Relaxed crystal structures

Rb3NaMo2O8 (P-3m1), relaxed in HSE06:
{"group": "P-3m1", "cell": {"a": 6.209, "c": 7.946}, "sites": [["Rb", "1a", 0, 0, 0], ["Rb", "2d", "1/3", "2/3", 0.3356], ["Na", "1b", 0, 0, 0.5], ["Mo", "2d", "1/3", "2/3", 0.7743], ["O", "2d", "1/3", "2/3", 0.9934], ["O", "6i", 0.1802, 0.8198, 0.695]]}

Rb3Lu(PO4)2 (P-3m1), relaxed in HSE06:
{"group": "P-3m1", "cell": {"a": 5.644, "c": 8.212}, "sites": [["Rb", "1a", 0, 0, 0], ["Rb", "2d", "1/3", "2/3", 0.2386], ["Lu", "1b", 0, 0, 0.5], ["P", "2d", "1/3", "2/3", 0.7196], ["O", "2d", "1/3", "2/3", 0.9041], ["O", "6i", 0.1843, 0.8157, 0.6558]]}

Rb2Ta2O3F6 (P-3m1), relaxed in HSE06:
{"group": "P-3m1", "cell": {"a": 5.762, "c": 7.862}, "sites": [["Rb", "2d", "1/3", "2/3", 0.8732], ["Ta", "2d", "1/3", "2/3", 0.3773], ["O", "3f", 0.5, 0, 0.5], ["F", "6i", 0.1854, 0.8146, 0.212]]}

RbLuHf2O6 (P-3m1), relaxed in HSE06:
{"group": "P-3m1", "cell": {"a": 3.507, "c": 12.5}, "sites": [["Rb", "1a", 0, 0, 0], ["Lu", "1b", 0, 0, 0.5], ["Hf", "2d", "1/3", "2/3", 0.259], ["O", "2d", "1/3", "2/3", 0.8336], ["O", "2c", 0, 0, 0.2976], ["O", "2d", "1/3", "2/3", 0.4227]]}

Rb2TlLu2F9 (P-3m1), relaxed in HSE06:
{"group": "P-3m1", "cell": {"a": 6.302, "c": 8.173}, "sites": [["Rb", "2d", "1/3", "2/3", 0.8858], ["Tl", "1b", 0, 0, 0.5], ["Lu", "2d", "1/3", "2/3", 0.344], ["F", "3f", 0.5, 0, 0.5], ["F", "6i", 0.1778, 0.8222, 0.2019]]}

RbLa3O4F2 (P-3m1), relaxed in HSE06:
{"group": "P-3m1", "cell": {"a": 4.013, "c": 12.916}, "sites": [["Rb", "1a", 0, 0, 0], ["La", "1b", 0, 0, 0.5], ["La", "2d", "1/3", "2/3", 0.2588], ["F", "2d", "1/3", "2/3", 0.8751], ["O", "2c", 0, 0, 0.284], ["O", "2d", "1/3", "2/3", 0.4286]]}

RbLuF4 (P-3m1), relaxed in HSE06:
{"group": "P-3m1", "cell": {"a": 3.974, "c": 14.742}, "sites": [["Rb", "1a", 0, 0, 0], ["Rb", "1b", 0, 0, 0.5], ["Lu", "2d", "1/3", "2/3", 0.2491], ["F", "2d", "1/3", "2/3", 0.1056], ["F", "2d", "1/3", "2/3", 0.3932], ["F", "2c", 0, 0, 0.2217], ["F", "2d", "1/3", "2/3", 0.7239]]}

RbBiF4 (P-3m1), relaxed in HSE06:
{"group": "P-3m1", "cell": {"a": 4.177, "c": 14.806}, "sites": [["Rb", "1a", 0, 0, 0], ["Rb", "1b", 0, 0, 0.5], ["Bi", "2d", "1/3", "2/3", 0.2486], ["F", "2d", "1/3", "2/3", 0.0982], ["F", "2d", "1/3", "2/3", 0.4], ["F", "2c", 0, 0, 0.2195], ["F", "2d", "1/3", "2/3", 0.7238]]}

Rb2TlLu2F9 (P-3m1), relaxed in HSE06:
{"group": "P-3m1", "cell": {"a": 3.971, "c": 18.146}, "sites": [["Tl", "1a", 0, 0, 0], ["Rb", "2d", "1/3", "2/3", 0.5917], ["Lu", "2d", "1/3", "2/3", 0.206], ["F", "2d", "1/3", "2/3", 0.0888], ["F", "2d", "1/3", "2/3", 0.3226], ["F", "2c", 0, 0, 0.1836], ["F", "2d", "1/3", "2/3", 0.771], ["F", "1b", 0, 0, 0.5]]}

RbBi2F7 (P-3m1), relaxed in HSE06:
{"group": "P-3m1", "cell": {"a": 4.066, "c": 10.981}, "sites": [["Rb", "1a", 0, 0, 0], ["Bi", "2d", "1/3", "2/3", 0.3329], ["F", "2d", "1/3", "2/3", 0.1401], ["F", "2c", 0, 0, 0.2615], ["F", "2d", "1/3", "2/3", 0.6475], ["F", "1b", 0, 0, 0.5]]}

RbBi2ClF6 (P-3m1), relaxed in HSE06:
{"group": "P-3m1", "cell": {"a": 4.119, "c": 11.855}, "sites": [["Rb", "1a", 0, 0, 0], ["Bi", "2d", "1/3", "2/3", 0.3044], ["F", "2d", "1/3", "2/3", 0.1264], ["F", "2c", 0, 0, 0.245], ["F", "2d", "1/3", "2/3", 0.6914], ["Cl", "1b", 0, 0, 0.5]]}

RbTlF4 (P-3m1), relaxed in HSE06:
{"group": "P-3m1", "cell": {"a": 4.058, "c": 14.245}, "sites": [["Rb", "1a", 0, 0, 0], ["Rb", "1b", 0, 0, 0.5], ["Tl", "2d", "1/3", "2/3", 0.2498], ["F", "2d", "1/3", "2/3", 0.1038], ["F", "2d", "1/3", "2/3", 0.396], ["F", "2c", 0, 0, 0.2156], ["F", "2d", "1/3", "2/3", 0.7161]]}

RbHfOF3 (P-3m1), relaxed in HSE06:
{"group": "P-3m1", "cell": {"a": 3.711, "c": 14.9}, "sites": [["Rb", "1a", 0, 0, 0], ["Rb", "1b", 0, 0, 0.5], ["Hf", "2d", "1/3", "2/3", 0.249], ["F", "2d", "1/3", "2/3", 0.1109], ["F", "2d", "1/3", "2/3", 0.3877], ["O", "2c", 0, 0, 0.2259], ["F", "2d", "1/3", "2/3", 0.7038]]}
